Relaxed point defects in Zn2TaGaN4 (Pbca)

Each is one defect in a periodic cell, named by the atoms that it adds and removes. Nearby atoms may have rearranged, and its site needn't be the most stable one. Unless it was free, the lattice is the bulk crystal's, which may come from another functional.

C in place of one N atom (CGa16N63Ta16Zn32, charge +1), loosely relaxed in r2SCAN:
128
Lattice="0 0 -10.614 0 -11.3719 0 -13.1578 0 0" pbc="T T T"
C -10.469 -8.939 -9.765
Zn -1.821 -10.524 -9.663
Ta -4.943 -10.416 -9.676
Zn -6.443 -7.594 -9.689
Ga -3.221 -7.601 -9.667
N -11.151 -7.53 -9.746
Ta -1.649 -4.761 -9.671
Ga -3.349 -1.932 -9.657
Zn -0.064 -1.917 -9.671
Zn -4.878 -4.757 -9.624
N -9.784 -3.694 -9.601
N -8.343 -0.941 -9.605
N -0.1 -9.643 -9.451
N -8.163 -6.529 -9.498
N -6.617 -3.799 -9.48
N -11.447 -0.894 -9.514
N -6.516 -9.493 -9.086
N -1.655 -6.631 -9.097
N -0.07 -3.858 -9.094
N -4.869 -0.904 -9.08
N -3.374 -9.418 -8.974
N -4.789 -6.667 -8.962
N -3.228 -3.758 -8.968
N -1.765 -1.038 -8.958
Zn -8.163 -10.496 -8.876
Ta -11.65 -10.416 -8.87
Zn -13.106 -7.723 -8.922
Ta -8.186 -4.681 -8.888
Zn -11.422 -4.432 -8.866
Zn -6.625 -1.899 -8.921
Ga -9.913 -1.846 -8.904
Ga -9.445 -7.637 -8.712
Ga -3.261 -9.461 -7.004
Zn -6.524 -9.397 -6.972
Ta -4.885 -6.617 -7.01
Zn -1.652 -6.606 -6.975
Ga -3.311 -3.779 -6.997
Zn -0.065 -3.732 -6.969
Zn -4.887 -0.904 -6.971
Ta -1.673 -0.948 -7.012
N -11.449 -10.336 -6.92
N -13.033 -7.502 -6.875
N -11.417 -4.74 -6.87
N -8.286 -4.634 -6.943
N -9.833 -1.927 -6.94
N -8.304 -10.427 -6.845
N -9.818 -7.588 -6.846
N -6.664 -1.791 -6.83
N -1.732 -10.458 -6.431
N -6.469 -7.494 -6.424
N -4.854 -4.758 -6.419
N -0.081 -1.825 -6.437
N -4.854 -10.36 -6.309
Ga -9.852 -9.458 -6.253
Zn -13.153 -9.408 -6.255
N -3.3 -7.627 -6.324
Ta -11.466 -6.607 -6.273
N -1.719 -4.692 -6.301
N -3.258 -1.951 -6.316
Zn -11.491 -0.896 -6.299
Zn -8.175 -6.514 -6.23
Ga -9.88 -3.752 -6.231
Zn -6.581 -3.699 -6.249
Ta -8.249 -0.926 -6.237
Ta -4.928 -10.431 -4.36
Ga -3.235 -7.602 -4.354
Zn -1.705 -10.48 -4.31
N -9.917 -9.423 -4.301
Zn -6.512 -7.644 -4.323
N -11.428 -6.673 -4.333
Zn -4.883 -4.771 -4.303
Ta -1.642 -4.752 -4.346
N -9.83 -3.748 -4.267
Zn -0.044 -1.971 -4.339
Ga -3.339 -1.925 -4.348
N -8.33 -0.996 -4.294
N -13.118 -9.547 -4.196
N -8.246 -6.578 -4.168
N -6.636 -3.839 -4.167
N -11.46 -0.935 -4.202
N -6.516 -9.556 -3.774
N -1.696 -6.614 -3.772
N -4.869 -0.922 -3.771
N -3.341 -9.429 -3.674
Ga -9.809 -7.582 -3.69
N -4.822 -6.691 -3.659
N -0.051 -3.883 -3.746
N -3.234 -3.752 -3.661
N -1.742 -1.029 -3.665
Ta -11.524 -10.433 -3.645
Zn -8.286 -10.44 -3.639
Zn -13.105 -7.647 -3.633
Zn -11.463 -4.794 -3.588
Ta -8.217 -4.722 -3.575
Ga -9.925 -1.907 -3.605
Zn -6.63 -1.924 -3.612
N -9.892 -7.6 -1.763
N -11.48 -10.39 -1.714
Ga -3.277 -9.462 -1.71
Zn -6.57 -9.419 -1.686
Ta -4.905 -6.626 -1.714
Zn -1.655 -6.624 -1.669
Ga -3.323 -3.788 -1.695
Zn -0.018 -3.771 -1.651
Ta -1.677 -0.974 -1.719
Zn -4.9 -0.911 -1.663
N -8.3 -4.669 -1.626
N -9.846 -1.949 -1.639
N -8.342 -10.427 -1.53
N -13.065 -7.58 -1.543
N -6.68 -1.788 -1.513
N -11.447 -4.835 -1.389
N -1.762 -10.486 -1.14
N -6.497 -7.504 -1.141
N -4.872 -4.765 -1.119
N -0.086 -1.846 -1.127
N -4.87 -10.358 -1.005
Zn -0.005 -9.492 -0.969
Ga -9.906 -9.431 -1.01
N -3.317 -7.634 -1.019
Ta -11.464 -6.756 -0.954
Zn -8.263 -6.607 -1.016
N -1.734 -4.706 -0.997
Ga -9.901 -3.782 -0.957
Zn -6.606 -3.71 -0.962
N -3.267 -1.961 -1.011
Zn -11.493 -0.909 -1.009
Ta -8.275 -0.917 -0.955

C in place of one N atom (CGa16N63Ta16Zn32, charge +3), loosely relaxed in r2SCAN:
128
Lattice="0 0 -10.614 0 -11.3719 0 -13.1578 0 0" pbc="T T T"
C -10.553 -8.579 -9.81
Zn -1.779 -10.528 -9.653
Ta -4.92 -10.417 -9.662
Zn -6.419 -7.599 -9.708
Ga -3.259 -7.598 -9.668
N -11.162 -7.417 -9.701
Ta -1.663 -4.755 -9.67
Ga -3.343 -1.925 -9.657
Zn -0.073 -1.936 -9.67
Zn -4.878 -4.758 -9.622
N -9.806 -3.716 -9.606
N -8.338 -1.003 -9.598
N -13.156 -9.672 -9.482
N -8.166 -6.555 -9.504
N -6.631 -3.82 -9.48
N -11.45 -0.891 -9.499
N -1.699 -6.626 -9.088
N -0.074 -3.869 -9.092
N -4.863 -0.902 -9.067
Ta -11.503 -10.393 -9.002
N -6.492 -9.484 -9.05
N -3.339 -9.422 -8.973
N -3.234 -3.75 -8.966
N -1.751 -1.035 -8.967
Zn -0.157 -7.815 -8.869
N -4.806 -6.665 -8.949
Ta -8.197 -4.698 -8.889
Zn -11.436 -4.46 -8.857
Ga -9.911 -1.884 -8.886
Zn -6.583 -1.944 -8.896
Zn -7.993 -10.649 -8.813
Ga -9.254 -7.715 -8.569
N -11.399 -10.339 -7.052
Ga -3.252 -9.456 -6.998
Ta -4.892 -6.615 -6.997
Zn -1.669 -6.588 -6.953
Ga -3.315 -3.77 -6.995
Zn -0.067 -3.734 -6.964
Zn -4.878 -0.903 -6.95
Ta -1.663 -0.949 -7.019
Zn -6.505 -9.389 -6.922
N -13.033 -7.516 -6.897
N -11.418 -4.756 -6.862
N -8.292 -4.636 -6.947
N -9.833 -1.932 -6.934
N -8.281 -10.446 -6.824
N -9.804 -7.608 -6.785
N -6.657 -1.797 -6.815
N -1.708 -10.451 -6.452
N -6.481 -7.488 -6.402
N -4.852 -4.755 -6.416
N -0.068 -1.824 -6.448
N -4.839 -10.359 -6.293
Zn -13.113 -9.449 -6.31
N -3.302 -7.625 -6.316
Ta -11.469 -6.616 -6.273
N -1.722 -4.684 -6.295
N -3.246 -1.944 -6.313
Zn -11.492 -0.888 -6.332
Ga -9.839 -9.496 -6.238
Zn -8.159 -6.485 -6.179
Ga -9.884 -3.757 -6.229
Zn -6.579 -3.709 -6.246
Ta -8.242 -0.95 -6.212
Zn -0.055 -1.959 -4.361
Zn -1.709 -10.478 -4.34
Ta -4.926 -10.434 -4.345
N -9.928 -9.443 -4.289
Zn -6.512 -7.645 -4.299
Ga -3.247 -7.605 -4.348
N -11.448 -6.68 -4.326
Zn -4.883 -4.764 -4.303
Ta -1.654 -4.743 -4.344
N -9.833 -3.745 -4.267
Ga -3.333 -1.919 -4.346
N -8.326 -1 -4.268
N -13.107 -9.548 -4.235
N -6.643 -3.845 -4.162
N -11.46 -0.928 -4.217
N -8.25 -6.581 -4.137
N -6.522 -9.559 -3.756
N -1.703 -6.613 -3.764
N -0.064 -3.866 -3.761
N -4.866 -0.922 -3.761
N -3.335 -9.433 -3.667
Zn -13.15 -7.645 -3.705
Ga -9.816 -7.584 -3.722
N -4.826 -6.685 -3.658
N -3.239 -3.745 -3.659
N -1.737 -1.015 -3.662
Ta -11.539 -10.447 -3.649
Zn -8.269 -10.449 -3.646
Zn -11.482 -4.767 -3.648
Ta -8.222 -4.715 -3.562
Ga -9.928 -1.908 -3.608
Zn -6.615 -1.934 -3.611
N -9.894 -7.602 -1.77
N -11.518 -10.404 -1.697
Ga -3.284 -9.457 -1.706
Zn -6.557 -9.418 -1.678
Ta -4.911 -6.617 -1.716
Zn -1.701 -6.6 -1.678
Ga -3.338 -3.777 -1.695
Zn -0.056 -3.759 -1.681
Ta -1.683 -0.965 -1.718
Zn -4.905 -0.909 -1.658
N -8.313 -4.668 -1.612
N -9.859 -1.947 -1.633
N -8.353 -10.398 -1.476
N -13.086 -7.543 -1.522
N -6.695 -1.782 -1.51
N -11.473 -4.828 -1.43
Ga -9.948 -9.442 -1.158
N -1.76 -10.472 -1.126
N -6.498 -7.508 -1.142
N -4.88 -4.758 -1.117
N -0.096 -1.847 -1.121
N -4.867 -10.36 -0.99
Zn -0.04 -9.486 -1.038
N -3.33 -7.629 -1.015
Ta -11.49 -6.716 -1.018
Zn -8.24 -6.599 -1.028
N -1.746 -4.695 -0.996
Ga -9.915 -3.783 -0.96
Zn -6.609 -3.708 -0.959
N -3.271 -1.951 -1.011
Zn -11.514 -0.949 -1.036
Ta -8.28 -0.925 -0.945

C in place of one N atom (CGa16N63Ta16Zn32, atomic moments summing to 0.7 μB), loosely relaxed in r2SCAN:
128
Lattice="0 0 -10.614 0 -11.3719 0 -13.1578 0 0" pbc="T T T"
Ta -4.918 -10.425 -9.676
Zn -6.536 -7.628 -9.652
Ga -3.248 -7.599 -9.657
Ta -1.661 -4.749 -9.668
Zn -0.049 -1.968 -9.659
Ga -3.328 -1.913 -9.657
Zn -1.695 -10.463 -9.622
C -9.942 -9.436 -9.601
N -11.403 -6.689 -9.606
Zn -4.89 -4.771 -9.613
N -9.822 -3.739 -9.606
N -8.315 -0.988 -9.614
N -13.103 -9.542 -9.498
N -8.265 -6.577 -9.489
N -6.641 -3.843 -9.486
N -11.463 -0.955 -9.502
N -6.504 -9.547 -9.081
N -1.709 -6.61 -9.081
N -0.072 -3.879 -9.086
N -4.863 -0.913 -9.083
N -3.335 -9.428 -8.973
N -4.836 -6.693 -8.962
N -3.245 -3.74 -8.969
N -1.736 -1.011 -8.965
Ta -11.562 -10.479 -8.869
Zn -8.264 -10.442 -8.946
Zn -13.099 -7.636 -8.925
Ga -9.793 -7.598 -8.896
Zn -11.461 -4.771 -8.946
Ta -8.228 -4.725 -8.904
Ga -9.909 -1.911 -8.924
Zn -6.62 -1.935 -8.928
Ga -3.253 -9.461 -7.004
Zn -6.541 -9.414 -6.989
Ta -4.913 -6.626 -7.013
Zn -1.68 -6.602 -6.972
N -8.304 -4.66 -6.955
Ga -3.324 -3.776 -7
Zn -0.042 -3.739 -6.993
N -9.82 -1.939 -6.955
Zn -4.889 -0.908 -6.973
Ta -1.663 -0.946 -7.014
N -11.439 -10.371 -6.922
N -9.9 -7.6 -6.92
N -8.293 -10.43 -6.832
N -13.078 -7.506 -6.837
N -11.441 -4.752 -6.839
N -6.651 -1.813 -6.838
N -1.718 -10.456 -6.427
N -6.501 -7.501 -6.436
N -4.865 -4.764 -6.423
N -0.077 -1.826 -6.438
N -4.846 -10.362 -6.313
Zn -13.128 -9.413 -6.257
Ga -9.848 -9.442 -6.276
N -3.328 -7.632 -6.318
Zn -8.254 -6.577 -6.302
N -1.734 -4.682 -6.307
Ga -9.899 -3.768 -6.262
Zn -6.613 -3.725 -6.26
N -3.251 -1.946 -6.318
Zn -11.47 -0.924 -6.3
Ta -8.238 -0.934 -6.258
Ta -11.499 -6.617 -6.248
Ta -4.918 -10.43 -4.364
Zn -6.535 -7.635 -4.35
Ta -1.658 -4.746 -4.358
Zn -1.691 -10.468 -4.306
N -9.912 -9.421 -4.304
Ga -3.248 -7.6 -4.348
N -11.425 -6.686 -4.302
Zn -4.89 -4.78 -4.304
N -9.822 -3.741 -4.293
Zn -0.043 -1.958 -4.349
Ga -3.33 -1.917 -4.349
N -8.315 -1.01 -4.314
N -13.099 -9.548 -4.181
N -8.281 -6.601 -4.187
N -6.645 -3.864 -4.176
N -11.449 -0.934 -4.195
N -6.503 -9.549 -3.788
N -1.709 -6.61 -3.772
N -0.073 -3.869 -3.778
N -4.869 -0.923 -3.776
Zn -8.271 -10.451 -3.674
N -3.333 -9.43 -3.666
N -4.84 -6.7 -3.652
N -3.247 -3.745 -3.663
N -1.738 -1.016 -3.657
Ta -11.504 -10.433 -3.63
Zn -13.109 -7.638 -3.617
Ga -9.827 -7.595 -3.623
Zn -11.467 -4.771 -3.64
Ta -8.233 -4.742 -3.596
Zn -6.625 -1.951 -3.623
Ga -9.908 -1.912 -3.612
N -11.438 -10.377 -1.693
Ga -3.252 -9.462 -1.699
Zn -6.553 -9.424 -1.694
N -9.91 -7.628 -1.665
Ta -4.919 -6.632 -1.704
Zn -1.681 -6.607 -1.662
Ga -3.328 -3.781 -1.694
Zn -0.04 -3.746 -1.685
Zn -4.896 -0.916 -1.667
Ta -1.664 -0.95 -1.709
N -8.293 -10.464 -1.582
N -8.312 -4.681 -1.647
N -9.83 -1.944 -1.643
N -13.079 -7.514 -1.523
N -11.444 -4.771 -1.531
N -6.659 -1.823 -1.533
N -1.716 -10.458 -1.123
N -6.505 -7.514 -1.126
N -4.868 -4.77 -1.116
N -0.08 -1.832 -1.133
N -4.847 -10.367 -1.008
Ga -9.841 -9.474 -0.963
Zn -13.112 -9.431 -0.976
N -3.33 -7.634 -1.012
Zn -8.273 -6.61 -0.994
N -1.736 -4.686 -1.003
Ga -9.904 -3.775 -0.96
Zn -6.622 -3.735 -0.956
N -3.254 -1.949 -1.012
Zn -11.481 -0.906 -1.003
Ta -8.241 -0.937 -0.961
Ta -11.488 -6.636 -0.948

C in place of one N atom (CGa16N63Ta16Zn32, charge +2, atomic moments summing to 0.7 μB), loosely relaxed in r2SCAN:
128
Lattice="0 0 -10.614 0 -11.3719 0 -13.1578 0 0" pbc="T T T"
C -10.509 -8.758 -9.803
Zn -1.804 -10.526 -9.661
Ta -4.926 -10.413 -9.668
Zn -6.437 -7.592 -9.692
Ga -3.239 -7.6 -9.667
N -11.16 -7.501 -9.73
Ta -1.657 -4.755 -9.671
Ga -3.343 -1.929 -9.657
Zn -0.066 -1.919 -9.669
Zn -4.877 -4.76 -9.622
N -9.795 -3.704 -9.604
N -8.333 -0.987 -9.604
N -0.054 -9.661 -9.468
N -8.171 -6.537 -9.501
N -6.621 -3.81 -9.48
N -11.442 -0.886 -9.505
N -6.494 -9.483 -9.06
N -1.678 -6.626 -9.096
N -0.073 -3.859 -9.093
N -4.86 -0.9 -9.072
N -3.353 -9.419 -8.971
N -4.797 -6.667 -8.954
N -3.231 -3.753 -8.966
N -1.758 -1.034 -8.961
Ta -11.582 -10.398 -8.931
Zn -0.052 -7.762 -8.909
Ta -8.191 -4.684 -8.888
Zn -11.43 -4.44 -8.861
Ga -9.912 -1.864 -8.896
Zn -6.591 -1.925 -8.909
Zn -8.033 -10.607 -8.841
Ga -9.369 -7.662 -8.644
N -11.428 -10.334 -6.982
Ga -3.256 -9.459 -6.998
Ta -4.888 -6.616 -7.002
Zn -1.662 -6.597 -6.966
Ga -3.313 -3.775 -6.995
Zn -0.067 -3.731 -6.965
Zn -4.881 -0.902 -6.959
Ta -1.668 -0.947 -7.014
Zn -6.512 -9.391 -6.934
N -13.034 -7.505 -6.895
N -11.418 -4.746 -6.866
N -8.289 -4.631 -6.945
N -9.833 -1.927 -6.937
N -8.291 -10.439 -6.839
N -9.812 -7.596 -6.815
N -6.66 -1.793 -6.821
N -1.721 -10.455 -6.438
N -6.473 -7.49 -6.409
N -4.853 -4.756 -6.416
N -0.073 -1.822 -6.442
N -4.844 -10.361 -6.296
Zn -13.138 -9.423 -6.285
N -3.301 -7.626 -6.318
Ta -11.47 -6.61 -6.276
N -1.72 -4.688 -6.298
N -3.251 -1.948 -6.314
Zn -11.49 -0.89 -6.313
Ga -9.842 -9.475 -6.249
Zn -8.164 -6.498 -6.212
Ga -9.883 -3.752 -6.23
Zn -6.579 -3.704 -6.247
Ta -8.245 -0.939 -6.22
Zn -1.707 -10.479 -4.32
Ta -4.928 -10.432 -4.349
N -9.922 -9.432 -4.3
Zn -6.513 -7.642 -4.306
Ga -3.242 -7.603 -4.35
N -11.438 -6.674 -4.335
Zn -4.883 -4.769 -4.301
Ta -1.649 -4.748 -4.346
N -9.83 -3.746 -4.268
Zn -0.049 -1.965 -4.349
Ga -3.336 -1.922 -4.346
N -8.329 -0.997 -4.277
N -13.113 -9.548 -4.218
N -8.249 -6.578 -4.159
N -6.639 -3.842 -4.164
N -11.46 -0.932 -4.208
N -6.521 -9.558 -3.762
N -1.7 -6.613 -3.768
N -0.056 -3.876 -3.756
N -4.868 -0.922 -3.765
Ta -11.531 -10.439 -3.65
N -3.338 -9.429 -3.669
Zn -13.129 -7.645 -3.68
Ga -9.812 -7.582 -3.711
N -4.824 -6.688 -3.654
N -3.237 -3.749 -3.659
N -1.739 -1.023 -3.663
Zn -8.28 -10.442 -3.637
Zn -11.471 -4.78 -3.617
Ta -8.219 -4.719 -3.57
Ga -9.928 -1.909 -3.605
Zn -6.622 -1.93 -3.611
N -9.897 -7.601 -1.776
N -11.5 -10.405 -1.709
Ga -3.282 -9.46 -1.708
Zn -6.569 -9.418 -1.678
Ta -4.909 -6.622 -1.711
Zn -1.677 -6.614 -1.673
Ga -3.331 -3.783 -1.695
Zn -0.039 -3.767 -1.668
Ta -1.68 -0.971 -1.718
Zn -4.903 -0.909 -1.66
N -8.308 -4.669 -1.62
N -9.852 -1.952 -1.636
N -8.354 -10.41 -1.495
N -13.074 -7.564 -1.543
N -6.688 -1.785 -1.512
N -11.462 -4.836 -1.406
N -1.762 -10.479 -1.136
Ga -9.939 -9.437 -1.078
N -6.5 -7.505 -1.136
N -4.877 -4.761 -1.117
N -0.093 -1.849 -1.123
N -4.87 -10.358 -0.997
Zn -0.022 -9.494 -1.016
N -3.323 -7.633 -1.016
Ta -11.479 -6.743 -0.991
Zn -8.256 -6.604 -1.023
N -1.741 -4.702 -0.997
Ga -9.909 -3.785 -0.959
Zn -6.609 -3.709 -0.961
N -3.27 -1.957 -1.011
Zn -11.503 -0.936 -1.018
Ta -8.278 -0.922 -0.951
